Relaxed structures: P-3m1 ZrSe2(0001) on P-3m1 Mg3Sb2(0001)

4 cells of ZrSe2(0001) on 3 of Mg3Sb2(0001), with [2-1-10] along [1-100]; the film is strained by +4.0% and +4.0% in the plane and −2.3% along its normal. The learned potential PET-MAD placed the film on the substrate, for up to three pairs of terminations. DFT then relaxed up to 6 Å on each side of the interface, with the rest of the substrate held and the rest of the film rigid, and the same atoms of each slab alone.

The interface (36 Mg, 24 Sb, 32 Se and 16 Zr atoms), relaxed in r2SCAN+rVV10:
108
Lattice="0 7.8965 0 -6.8386 -3.9483 0 0 0 64" pbc="T T F"
Mg -4.561 -2.626 6.896
Mg -2.282 1.322 6.896
Mg -0.002 5.27 6.896
Sb -2.281 -1.31 7.608
Sb -4.561 2.638 7.608
Sb -0.002 2.638 7.608
Mg -4.551 0.003 9.345
Mg -6.831 3.952 9.345
Mg -2.272 3.952 9.345
Sb -6.838 1.315 10.933
Sb -2.279 1.315 10.933
Sb -4.558 5.263 10.933
Mg -2.28 -1.316 11.939
Mg -4.559 2.632 11.939
Mg 0 2.632 11.939
Mg -4.559 -2.632 13.856
Mg -2.28 1.316 13.856
Mg 0 5.264 13.856
Sb -2.28 -1.316 14.862
Sb -4.559 2.632 14.862
Sb 0 2.632 14.862
Mg -4.559 0 16.499
Mg 0 0 16.499
Mg -2.28 3.948 16.499
Sb -4.559 -2.632 18.137
Sb -2.28 1.316 18.137
Sb 0 5.264 18.137
Mg -2.28 -1.316 19.142
Mg -4.559 2.632 19.142
Mg 0 2.632 19.142
Mg -4.559 -2.632 21.059
Mg -2.28 1.316 21.059
Mg 0 5.264 21.059
Sb -2.28 -1.316 22.065
Sb -4.559 2.632 22.065
Sb 0 2.632 22.065
Mg -4.559 0 23.702
Mg 0 0 23.702
Mg -2.28 3.948 23.702
Sb -4.559 -2.632 25.34
Sb -2.28 1.316 25.34
Sb 0 5.264 25.34
Mg -2.28 -1.316 26.345
Mg -4.559 2.632 26.345
Mg 0 2.632 26.345
Mg -4.559 -2.632 28.263
Mg -2.28 1.316 28.263
Mg 0 5.264 28.263
Sb -6.834 -1.317 29.226
Sb -2.28 -1.312 29.227
Sb -4.563 2.629 29.227
Mg -2.28 3.945 30.932
Mg -4.565 -0.003 30.953
Mg -0.002 0.004 30.952
Sb -2.266 1.349 32.486
Sb -4.505 5.23 32.486
Sb -0.034 5.239 32.483
Mg -6.785 -1.347 33.533
Mg -2.266 -1.285 33.539
Mg -4.582 2.598 33.528
Se -5.707 -1.962 36.041
Se -2.229 -0.037 36.039
Se -5.632 1.998 36.041
Se -2.232 3.938 36.024
Zr -6.823 -0.023 37.607
Zr -3.383 1.993 37.597
Zr -6.8 3.948 37.582
Zr -3.353 5.912 37.594
Se -4.499 0.021 39.05
Se -1.089 1.996 39.086
Se -4.501 3.98 39.069
Se -1.085 5.948 39.073
Se -5.65 -1.96 42.109
Se -2.231 0.014 42.109
Se -5.65 1.988 42.109
Se -2.231 3.962 42.109
Zr -6.79 0.015 43.609
Zr -3.371 1.99 43.609
Zr -6.79 3.964 43.609
Zr -3.371 5.938 43.609
Se -4.513 0.015 45.108
Se -1.094 1.99 45.108
Se -4.513 3.964 45.108
Se -1.094 5.938 45.108
Se -5.65 -1.96 48.157
Se -2.231 0.014 48.157
Se -5.65 1.988 48.157
Se -2.231 3.962 48.157
Zr -6.79 0.015 49.656
Zr -3.371 1.99 49.656
Zr -6.79 3.964 49.656
Zr -3.371 5.938 49.656
Se -4.513 0.015 51.155
Se -1.094 1.99 51.155
Se -4.513 3.964 51.155
Se -1.094 5.938 51.155
Se -5.652 -1.947 54.172
Se -2.233 0.027 54.172
Se -5.652 2.002 54.172
Se -2.233 3.976 54.172
Zr -6.798 0.019 55.659
Zr -3.378 1.993 55.659
Zr -6.798 3.967 55.659
Zr -3.378 5.941 55.659
Se -4.516 0.025 57.148
Se -1.097 2 57.148
Se -4.516 3.974 57.148
Se -1.097 5.948 57.148

The strained slab of P-3m1 ZrSe2(0001) alone (32 Se and 16 Zr atoms), relaxed in r2SCAN+rVV10:
48
Lattice="0 7.8965 0 -6.8386 -3.9483 0 0 0 34.56" pbc="T T F"
Se -5.654 -1.97 6.764
Se -2.235 0.004 6.764
Se -5.654 1.978 6.764
Se -2.235 3.952 6.764
Zr -6.79 0.001 8.254
Zr -3.371 1.975 8.254
Zr -6.79 3.949 8.254
Zr -3.371 5.923 8.254
Se -4.514 0.004 9.742
Se -1.095 1.978 9.742
Se -4.514 3.952 9.742
Se -1.095 5.926 9.742
Se -5.65 -1.975 12.757
Se -2.23 0 12.757
Se -5.65 1.974 12.757
Se -2.23 3.948 12.757
Zr -6.79 0.001 14.257
Zr -3.371 1.976 14.257
Zr -6.79 3.95 14.257
Zr -3.371 5.924 14.257
Se -4.513 0.002 15.755
Se -1.093 1.976 15.755
Se -4.513 3.95 15.755
Se -1.093 5.924 15.755
Se -5.65 -1.975 18.805
Se -2.23 0 18.805
Se -5.65 1.974 18.805
Se -2.23 3.948 18.805
Zr -6.79 0.001 20.304
Zr -3.371 1.976 20.304
Zr -6.79 3.95 20.304
Zr -3.371 5.924 20.304
Se -4.513 0.002 21.803
Se -1.093 1.976 21.803
Se -4.513 3.95 21.803
Se -1.093 5.924 21.803
Se -5.652 -1.961 24.82
Se -2.233 0.013 24.82
Se -5.652 1.988 24.82
Se -2.233 3.962 24.82
Zr -6.797 0.005 26.307
Zr -3.378 1.979 26.307
Zr -6.797 3.953 26.307
Zr -3.378 5.927 26.307
Se -4.516 0.011 27.796
Se -1.096 1.986 27.796
Se -4.516 3.96 27.796
Se -1.096 5.934 27.796
